Relaxed structures from a DFT study of the etch step (*Si)2(*SiH)SiH + Br2(g) → (*Si)2SiHBr + *SiHBr (Br2 breaking the Si-Si dimer bond) on Si(100)-(2×1), with one H on each dimer atom

They can include metastable forms and reference structures, such as a clean host or a free molecule. Learned potentials proposed many of the starting structures, and made any amorphous part.

A slab (Br2H24Si56), relaxed in r2SCAN+rVV10 with the first 32 atoms held:
82
Lattice="10.8715 0 0 0 10.8715 0 0 0 27.5" pbc="T T F"
H 0.806 0.806 6.005
H 6.239 0.804 6
H 1.912 1.912 6.005
H 7.35 1.914 6
H 3.524 3.524 6.005
H 8.957 3.522 6
H 4.63 4.63 6.005
H 10.068 4.632 6
H 0.804 6.239 6
H 6.242 6.242 6.005
H 7.348 7.348 6.005
H 1.914 7.35 6
H 3.522 8.957 6
H 8.959 8.959 6.005
H 4.632 10.068 6
H 10.066 10.066 6.005
Si 0 0 6.928
Si 5.436 0 6.928
Si 2.718 2.718 6.928
Si 8.154 2.718 6.928
Si 0 5.436 6.928
Si 5.436 5.436 6.928
Si 2.718 8.154 6.928
Si 8.154 8.154 6.928
Si 4.077 1.359 8.287
Si 9.513 1.359 8.287
Si 1.359 4.077 8.287
Si 6.795 4.077 8.287
Si 4.077 6.795 8.287
Si 9.513 6.795 8.287
Si 1.359 9.513 8.287
Si 6.795 9.513 8.287
Si 8.129 0.024 9.643
Si 5.457 2.695 9.642
Si 10.85 2.741 9.644
Si 8.177 5.413 9.643
Si 2.694 5.457 9.643
Si 0.024 8.129 9.642
Si 5.412 8.179 9.642
Si 2.742 10.848 9.644
Si 1.364 1.362 10.92
Si 4.076 4.076 10.919
Si 6.794 6.798 10.914
Si 9.511 9.51 10.914
Si 6.79 1.358 11.082
Si 9.515 4.078 11.083
Si 1.358 6.793 11.084
Si 4.076 9.513 11.086
Si 10.866 0.005 12.225
Si 2.721 2.718 12.243
Si 5.433 5.442 12.226
Si 8.153 8.153 12.232
Si 8.149 2.721 12.474
Si 0.002 5.435 12.489
Si 2.722 8.147 12.484
Si 5.435 10.87 12.49
Si 9.578 1.282 13.713
Si 4.012 1.441 13.742
Si 1.44 4.004 13.735
Si 6.717 4.159 13.708
Si 4.152 6.712 13.731
Si 9.433 6.87 13.726
Si 6.87 9.433 13.727
Si 1.268 9.574 13.71
Si 2.181 0.518 14.904
Si 0.481 2.22 14.937
Si 7.643 5.939 14.942
Si 5.942 7.644 14.946
Si 10.356 8.662 14.945
Si 8.657 10.367 14.943
Si 4.948 3.235 14.953
Si 3.23 4.925 14.964
H 2.521 0.061 16.314
H 0.097 2.576 16.332
H 5.39 2.883 16.331
H 8.019 5.553 16.335
H 5.564 8.024 16.339
H 10.747 8.29 16.336
H 8.288 10.75 16.337
H 2.852 5.309 16.355
Br 2.978 1.665 17.812
Br 3.594 3.288 19.381

A slab (Br2H24Si56), relaxed in r2SCAN+rVV10 with the first 32 atoms held:
82
Lattice="10.8715 0 0 0 10.8715 0 0 0 27.5" pbc="T T F"
H 0.806 0.806 6.005
H 6.239 0.804 6
H 1.912 1.912 6.005
H 7.35 1.914 6
H 3.524 3.524 6.005
H 8.957 3.522 6
H 4.63 4.63 6.005
H 10.068 4.632 6
H 0.804 6.239 6
H 6.242 6.242 6.005
H 7.348 7.348 6.005
H 1.914 7.35 6
H 3.522 8.957 6
H 8.959 8.959 6.005
H 4.632 10.068 6
H 10.066 10.066 6.005
Si 0 0 6.928
Si 5.436 0 6.928
Si 2.718 2.718 6.928
Si 8.154 2.718 6.928
Si 0 5.436 6.928
Si 5.436 5.436 6.928
Si 2.718 8.154 6.928
Si 8.154 8.154 6.928
Si 4.077 1.359 8.287
Si 9.513 1.359 8.287
Si 1.359 4.077 8.287
Si 6.795 4.077 8.287
Si 4.077 6.795 8.287
Si 9.513 6.795 8.287
Si 1.359 9.513 8.287
Si 6.795 9.513 8.287
Si 8.129 0.024 9.643
Si 5.457 2.695 9.644
Si 10.848 2.742 9.645
Si 8.179 5.412 9.642
Si 2.695 5.457 9.643
Si 0.024 8.128 9.643
Si 5.413 8.178 9.644
Si 2.741 10.851 9.644
Si 1.361 1.364 10.921
Si 4.076 4.076 10.92
Si 6.798 6.794 10.913
Si 9.51 9.511 10.913
Si 6.792 1.359 11.084
Si 9.513 4.077 11.086
Si 1.358 6.791 11.083
Si 4.077 9.516 11.084
Si 2.717 2.722 12.245
Si 5.442 5.434 12.227
Si 8.153 8.153 12.231
Si 0.004 10.866 12.225
Si 5.434 0.004 12.49
Si 8.146 2.722 12.484
Si 10.87 5.435 12.49
Si 2.72 8.15 12.476
Si 9.574 1.269 13.71
Si 4.002 1.442 13.737
Si 1.44 4.013 13.745
Si 6.712 4.153 13.732
Si 4.159 6.718 13.709
Si 9.432 6.871 13.726
Si 6.87 9.434 13.724
Si 1.281 9.579 13.716
Si 2.216 0.485 14.941
Si 0.513 2.184 14.908
Si 7.644 5.943 14.947
Si 5.94 7.645 14.941
Si 10.366 8.657 14.944
Si 8.66 10.356 14.945
Si 4.923 3.234 14.964
Si 3.234 4.952 14.955
H 2.575 0.097 16.334
H 0.054 2.531 16.313
H 2.879 5.396 16.331
H 8.028 5.564 16.339
H 5.555 8.03 16.33
H 10.748 8.283 16.337
H 8.284 10.746 16.336
H 5.306 2.858 16.356
Br 1.684 2.958 17.837
Br 3.284 3.544 19.434

A slab (Br2H24Si56), relaxed in r2SCAN+rVV10 with the first 32 atoms held:
82
Lattice="10.8715 0 0 0 10.8715 0 0 0 27.5" pbc="T T F"
H 0.806 0.806 6.005
H 6.239 0.804 6
H 1.912 1.912 6.005
H 7.35 1.914 6
H 3.524 3.524 6.005
H 8.957 3.522 6
H 4.63 4.63 6.005
H 10.068 4.632 6
H 0.804 6.239 6
H 6.242 6.242 6.005
H 7.348 7.348 6.005
H 1.914 7.35 6
H 3.522 8.957 6
H 8.959 8.959 6.005
H 4.632 10.068 6
H 10.066 10.066 6.005
Si 0 0 6.928
Si 5.436 0 6.928
Si 2.718 2.718 6.928
Si 8.154 2.718 6.928
Si 0 5.436 6.928
Si 5.436 5.436 6.928
Si 2.718 8.154 6.928
Si 8.154 8.154 6.928
Si 4.077 1.359 8.287
Si 9.513 1.359 8.287
Si 1.359 4.077 8.287
Si 6.795 4.077 8.287
Si 4.077 6.795 8.287
Si 9.513 6.795 8.287
Si 1.359 9.513 8.287
Si 6.795 9.513 8.287
Si 8.13 0.023 9.643
Si 5.457 2.695 9.644
Si 10.849 2.741 9.643
Si 8.179 5.412 9.643
Si 2.695 5.458 9.644
Si 0.024 8.129 9.643
Si 5.413 8.177 9.641
Si 2.74 10.849 9.644
Si 1.362 1.363 10.919
Si 4.074 4.076 10.92
Si 6.794 6.793 10.913
Si 9.511 9.51 10.916
Si 6.794 1.36 11.083
Si 9.518 4.08 11.085
Si 1.358 6.793 11.086
Si 4.076 9.511 11.081
Si 10.87 0 12.228
Si 2.713 2.724 12.243
Si 5.437 5.435 12.23
Si 8.15 8.152 12.231
Si 5.431 0.001 12.481
Si 8.155 2.723 12.479
Si 0.006 5.433 12.495
Si 2.724 8.147 12.483
Si 9.593 1.291 13.716
Si 4 1.436 13.725
Si 6.723 4.156 13.72
Si 4.157 6.712 13.726
Si 9.427 6.862 13.725
Si 6.861 9.432 13.719
Si 1.3 9.598 13.716
Si 1.439 4.004 13.751
Si 4.941 3.22 14.939
Si 5.939 7.646 14.947
Si 10.344 8.69 14.882
Si 8.638 10.387 14.931
Si 2.211 0.513 14.95
Si 0.501 2.209 14.955
Si 3.244 4.923 14.957
Si 7.641 5.941 14.954
H 2.587 0.12 16.34
H 0.102 2.566 16.345
H 5.325 2.839 16.331
H 8.015 5.556 16.344
H 5.559 8.029 16.338
H 10.713 8.383 16.331
H 8.287 10.74 16.338
H 2.919 5.295 16.359
Br 0.272 6.56 17.289
Br 0.822 4.681 18.596

A slab (Br2H24Si56), relaxed in r2SCAN+rVV10 with the first 32 atoms held:
82
Lattice="10.8715 0 0 0 10.8715 0 0 0 27.5" pbc="T T F"
H 0.806 0.806 6.005
H 6.239 0.804 6
H 1.912 1.912 6.005
H 7.35 1.914 6
H 3.524 3.524 6.005
H 8.957 3.522 6
H 4.63 4.63 6.005
H 10.068 4.632 6
H 0.804 6.239 6
H 6.242 6.242 6.005
H 7.348 7.348 6.005
H 1.914 7.35 6
H 3.522 8.957 6
H 8.959 8.959 6.005
H 4.632 10.068 6
H 10.066 10.066 6.005
Si 0 0 6.928
Si 5.436 0 6.928
Si 2.718 2.718 6.928
Si 8.154 2.718 6.928
Si 0 5.436 6.928
Si 5.436 5.436 6.928
Si 2.718 8.154 6.928
Si 8.154 8.154 6.928
Si 4.077 1.359 8.287
Si 9.513 1.359 8.287
Si 1.359 4.077 8.287
Si 6.795 4.077 8.287
Si 4.077 6.795 8.287
Si 9.513 6.795 8.287
Si 1.359 9.513 8.287
Si 6.795 9.513 8.287
Si 2.732 0 9.642
Si 8.133 0.021 9.642
Si 5.461 2.692 9.648
Si 10.869 2.733 9.639
Si 8.153 5.422 9.642
Si 2.692 5.462 9.647
Si 0.025 8.128 9.647
Si 5.42 8.156 9.639
Si 4.075 4.078 10.92
Si 9.513 9.512 10.918
Si 1.386 1.392 10.964
Si 9.512 4.076 11.026
Si 6.762 6.767 10.964
Si 4.078 9.513 11.026
Si 6.8 1.354 11.086
Si 1.36 6.794 11.096
Si 0.007 0.008 12.23
Si 8.145 8.147 12.23
Si 2.761 2.765 12.31
Si 5.389 5.392 12.31
Si 8.196 2.726 12.444
Si 10.833 5.413 12.45
Si 2.74 8.193 12.45
Si 5.427 10.83 12.445
Si 9.597 1.283 13.721
Si 4.019 1.374 13.724
Si 1.376 4.009 13.75
Si 6.779 4.134 13.723
Si 4.144 6.777 13.749
Si 9.428 6.865 13.712
Si 6.87 9.428 13.721
Si 1.288 9.596 13.712
H 1.328 6.824 14.76
Si 2.375 5.778 14.938
Si 10.365 8.66 14.922
Si 8.666 10.359 14.929
Si 2.213 0.494 14.965
Si 0.502 2.196 14.976
Si 5.656 2.498 14.973
Si 7.659 5.939 14.965
Si 5.957 7.651 14.975
H 6.688 1.465 15.276
H 10.738 8.287 16.317
H 8.299 10.726 16.327
H 2.589 0.1 16.353
H 0.114 2.565 16.367
H 8.053 5.563 16.353
H 5.587 8.038 16.366
Br 4.958 3.198 16.97
Br 2.46 5.692 17.168

A slab (Br2H24Si56), relaxed in r2SCAN+rVV10 with the first 32 atoms held:
82
Lattice="10.8715 0 0 0 10.8715 0 0 0 27.5" pbc="T T F"
H 0.806 0.806 6.006
H 6.239 0.804 6
H 1.912 1.912 6.006
H 7.35 1.914 6
H 3.524 3.524 6.006
H 8.957 3.522 6
H 4.63 4.63 6.006
H 10.068 4.632 6
H 0.804 6.239 6
H 6.242 6.242 6.006
H 7.348 7.348 6.006
H 1.914 7.35 6
H 3.522 8.957 6
H 8.959 8.959 6.006
H 4.632 10.068 6
H 10.066 10.066 6.006
Si 0 0 6.928
Si 5.436 0 6.928
Si 2.718 2.718 6.928
Si 8.154 2.718 6.928
Si 0 5.436 6.928
Si 5.436 5.436 6.928
Si 2.718 8.154 6.928
Si 8.154 8.154 6.928
Si 4.077 1.359 8.287
Si 9.513 1.359 8.287
Si 1.359 4.077 8.287
Si 6.795 4.077 8.287
Si 4.077 6.795 8.287
Si 9.513 6.795 8.287
Si 1.359 9.513 8.287
Si 6.795 9.513 8.287
Si 2.732 0.002 9.642
Si 8.133 0.021 9.641
Si 5.461 2.693 9.649
Si 10.869 2.734 9.638
Si 8.152 5.423 9.642
Si 2.692 5.462 9.648
Si 0.027 8.127 9.648
Si 5.42 8.157 9.638
Si 4.075 4.079 10.921
Si 9.514 9.512 10.918
Si 1.386 1.395 10.965
Si 9.512 4.076 11.024
Si 6.759 6.768 10.965
Si 4.077 9.513 11.024
Si 6.801 1.353 11.084
Si 1.362 6.793 11.099
Si 0.007 0.009 12.229
Si 8.145 8.147 12.229
Si 2.761 2.767 12.313
Si 5.387 5.393 12.312
Si 8.199 2.723 12.441
Si 10.832 5.41 12.45
Si 5.432 10.827 12.441
Si 2.744 8.193 12.45
Si 9.598 1.284 13.721
Si 4.025 1.37 13.716
Si 6.784 4.129 13.716
Si 9.427 6.865 13.708
Si 6.87 9.427 13.721
Si 1.289 9.598 13.708
Si 1.375 4.009 13.757
Si 4.146 6.779 13.757
H 1.311 6.844 14.641
Si 2.346 5.808 14.925
Si 10.365 8.66 14.917
Si 8.665 10.361 14.929
Si 2.219 0.493 14.961
Si 0.505 2.192 14.979
Si 5.615 2.539 14.978
Si 7.661 5.936 14.961
Si 5.962 7.649 14.979
H 6.613 1.541 15.459
H 2.596 0.097 16.349
H 8.057 5.558 16.348
H 10.738 8.287 16.311
H 8.297 10.729 16.327
H 0.118 2.559 16.371
H 5.595 8.037 16.371
Br 4.723 3.431 16.818
Br 2.283 5.874 17.161
